Relaxed surfaces of KPtCuS3 (Cmcm)

Miller indices refer to the conventional cell with roughly a = 3.6 Å, b = 13.9 Å, c = 9.2 Å. A slab's termination, or an adsorbate's site, needn't be the most stable one. Unless it was free, the lattice is the bulk crystal's, which may come from another functional.

A (011) slab (12 Cu, 12 K, 12 Pt and 36 S atoms), relaxed in r2SCAN with the first 24 atoms held:
72
Lattice="7.3298 0 0 0 16.8468 0 0 0 28.2928" pbc="T T F"
Cu 0 1.748 12.523
Cu 3.665 1.748 12.523
S 0 10.225 12.561
S 3.665 10.225 12.561
S 1.832 7.184 12.94
S 5.497 7.184 12.94
S 0 15.166 13.553
S 3.665 15.166 13.553
Pt 0 8.213 14.146
Pt 3.665 8.213 14.146
K 1.832 12.344 14.088
K 5.497 12.344 14.088
Pt 1.832 16.637 14.146
Pt 5.497 16.637 14.146
K 1.832 4.082 14.204
K 5.497 4.082 14.204
S 0 1.26 14.74
S 3.665 1.26 14.74
S 1.832 9.242 15.353
S 5.497 9.242 15.353
S 0 6.202 15.732
S 3.665 6.202 15.732
Cu 0 14.679 15.77
Cu 3.665 14.679 15.77
S 1.832 5.459 7.806
Cu 0.465 3.855 8.237
Cu 3.2 3.855 8.237
S 5.497 4.429 8.564
S 0.005 1.803 8.97
S 3.66 1.803 8.97
S 1.832 9.841 9.608
S 5.497 9.836 9.604
K 3.67 6.84 9.994
K 7.325 6.84 9.994
Pt 5.497 2.728 10.234
Pt 1.832 2.627 10.275
Pt 0.001 11.23 10.305
Pt 3.664 11.23 10.305
K 3.666 15.232 10.32
K 7.329 15.232 10.32
S 1.832 12.692 10.693
S 5.497 12.692 10.692
S 0.024 3.748 11.438
S 3.641 3.748 11.438
S 1.832 0.633 11.737
S 5.497 0.614 11.729
Cu 1.832 9.183 11.773
Cu 5.497 9.184 11.772
Cu 1.832 7.244 16.52
Cu 5.497 7.242 16.521
S 1.832 15.794 16.556
S 5.497 15.813 16.564
S 0.024 12.679 16.855
S 3.641 12.679 16.855
S 1.832 3.735 17.6
S 5.497 3.735 17.601
K 3.666 1.195 17.973
K 7.329 1.195 17.973
Pt 0.001 5.197 17.988
Pt 3.664 5.197 17.988
Pt 1.832 13.8 18.018
Pt 5.497 13.699 18.059
K 3.67 9.587 18.299
K 7.325 9.587 18.299
S 1.832 6.586 18.685
S 5.497 6.59 18.689
S 0.005 14.623 19.323
S 3.66 14.623 19.323
S 5.497 11.997 19.729
Cu 0.465 12.571 20.056
Cu 3.2 12.571 20.056
S 1.832 10.968 20.487

A (023) slab (8 Cu, 8 K, 8 Pt and 24 S atoms), relaxed in r2SCAN with the first 23 atoms held:
48
Lattice="3.6649 0 0 1.8324 22.7459 0 0 0 29.4288" pbc="T T F"
S 3.665 20.035 12.082
S 1.832 2.328 12.19
S 1.832 8.966 12.228
K 1.832 14.247 12.452
Cu 3.665 3.541 12.772
Pt 3.665 10.191 13.235
Cu 3.665 16.84 13.698
K 1.832 6.134 14.018
S 1.832 11.415 14.242
S 1.832 18.053 14.28
S 3.665 0.346 14.388
Pt 1.832 1.898 14.714
S 3.665 3.45 15.041
S 3.665 8.489 15.149
S 3.665 15.127 15.187
K 3.665 20.408 15.411
Cu 1.832 9.702 15.731
Pt 1.832 16.352 16.194
Cu 3.665 0.255 16.656
K 3.665 12.295 16.976
S 1.832 1.468 17.239
S 3.665 17.576 17.201
S 1.832 6.507 17.347
Cu 3.665 4.734 8.039
S 1.832 5.783 8.484
S 3.665 2.929 9.338
K 3.665 8.098 9.795
Pt 1.832 4.164 10.366
S 3.665 12.106 10.717
Cu 1.832 11.032 11.261
K 1.832 22.54 11.26
S 3.665 5.362 11.423
S 3.665 17.054 11.436
Pt 1.832 18.542 11.89
Pt 3.665 7.994 17.555
S 1.832 9.486 17.989
S 1.832 14.634 18.079
S 1.832 21.212 18.068
K 3.665 4.015 18.185
Cu 3.665 15.819 18.68
Pt 3.665 22.444 19.093
K 1.832 18.479 19.932
S 3.665 0.969 20.078
S 3.665 12.802 20.511
Pt 1.832 14.273 20.477
S 3.665 15.805 20.937
S 3.665 20.917 21.027
Cu 1.832 21.969 21.46
